Relaxed crystal structures

AgBiO3 (R-3), relaxed in PBE:
{"group": "R-3", "cell": {"a": 5.759, "c": 16.036}, "sites": [["Ag", "6c", 0, 0, 0.1321], ["Bi", "6c", 0, 0, 0.3427], ["O", "18f", 0.016, 0.3835, 0.925]]}

KBaBi2O6 (Fm-3m), relaxed in PBE:
{"group": "Fm-3m", "cell": {"a": 8.647}, "sites": [["K", "4a", 0, 0, 0], ["Ba", "4b", 0.5, 0.5, 0.5], ["Bi", "8c", 0.25, 0.25, 0.25], ["O", "24d", 0, 0.25, 0.25]]}

BiReO4 (Cmcm), relaxed in PBE:
{"group": "Cmcm", "cell": {"a": 3.857, "b": 15.269, "c": 5.601}, "sites": [["Bi", "4c", 0, 0.3088, 0.25], ["Re", "4c", 0, 0.0817, 0.25], ["O", "4a", 0, 0, 0], ["O", "4c", 0, 0.5882, 0.25], ["O", "8f", 0, 0.1851, 0.0184]]}

BiRe2O6 (C2/c), relaxed in PBE:
{"group": "C2/c", "cell": {"a": 16.27, "b": 4.961, "c": 5.593, "beta": 88.17}, "sites": [["Bi", "4e", 0, 0.723, 0.25], ["Re", "8f", 0.1818, 0.2344, 0.1097], ["O", "8f", 0.0713, 0.4022, 0.0829], ["O", "8f", 0.1399, 0.9772, 0.8815], ["O", "8f", 0.2161, 0.5178, 0.3326]]}

Ba2CaBiO6 (R-3), relaxed in PBE:
{"group": "R-3", "cell": {"a": 6.213, "c": 14.933}, "sites": [["Bi", "3a", 0, 0, 0], ["Ca", "3b", 0, 0, 0.5], ["Ba", "6c", 0, 0, 0.2484], ["O", "18f", 0.0968, 0.3162, 0.081]]}

Ba2BiIrO6 (R-3), relaxed in PBE:
{"group": "R-3", "cell": {"a": 6.09, "c": 14.619}, "sites": [["Ir", "3a", 0, 0, 0], ["Bi", "3b", 0, 0, 0.5], ["Ba", "6c", 0, 0, 0.248], ["O", "18f", 0.1018, 0.3045, 0.0783]]}

AgBa2BiO6 (R-3), relaxed in PBE:
{"group": "R-3", "cell": {"a": 6.051, "c": 14.688}, "sites": [["Bi", "3a", 0, 0, 0], ["Ag", "3b", 0, 0, 0.5], ["Ba", "6c", 0, 0, 0.2506], ["O", "18f", 0.1315, 0.3342, 0.0833]]}

BiPd2O4 (I41/a), relaxed in PBE:
{"group": "I4_1/a", "origin": 2, "cell": {"a": 5.954, "c": 10.159}, "sites": [["Bi", "4b", 0, 0.25, 0.625], ["Pd", "8c", 0, 0, 0], ["O", "16f", 0.2988, 0.0925, 0.075]]}

BiPt2O4 (I41/a), relaxed in PBE:
{"group": "I4_1/a", "origin": 2, "cell": {"a": 5.995, "c": 10.244}, "sites": [["Bi", "4b", 0, 0.25, 0.625], ["Pt", "8c", 0, 0, 0], ["O", "16f", 0.2974, 0.0897, 0.0771]]}

BiCu2O4 (I41/a), relaxed in PBE:
{"group": "I4_1/a", "origin": 2, "cell": {"a": 5.859, "c": 9.799}, "sites": [["Bi", "4b", 0, 0.25, 0.625], ["Cu", "8c", 0, 0, 0], ["O", "16f", 0.2793, 0.1036, 0.0761]]}

BiPdAuO4 (C2/c), relaxed in PBE:
{"group": "I2/a", "cell": {"a": 6.103, "b": 10.17, "c": 6.082, "beta": 89.95}, "sites": [["Bi", "4e", 0.25, 0.6236, 0], ["Pd", "4a", 0, 0, 0], ["Au", "4d", 0.25, 0.25, 0.25], ["O", "8f", 0.0922, 0.0744, 0.2975], ["O", "8f", 0.9537, 0.1752, 0.8434]]}

Ag2BiO4 (I41/a), relaxed in PBE:
{"group": "I4_1/a", "origin": 2, "cell": {"a": 6.1, "c": 10.373}, "sites": [["Bi", "4b", 0, 0.25, 0.625], ["Ag", "8c", 0, 0, 0], ["O", "16f", 0.3042, 0.0959, 0.0715]]}

BiPd2O4 (P42/mmc), relaxed in PBE:
{"group": "P4_2/mmc", "cell": {"a": 5.918, "c": 5.694}, "sites": [["Bi", "2c", 0, 0.5, 0], ["Pd", "4k", 0.2696, 0.5, 0.5], ["O", "8n", 0.2593, 0.2593, 0.25]]}
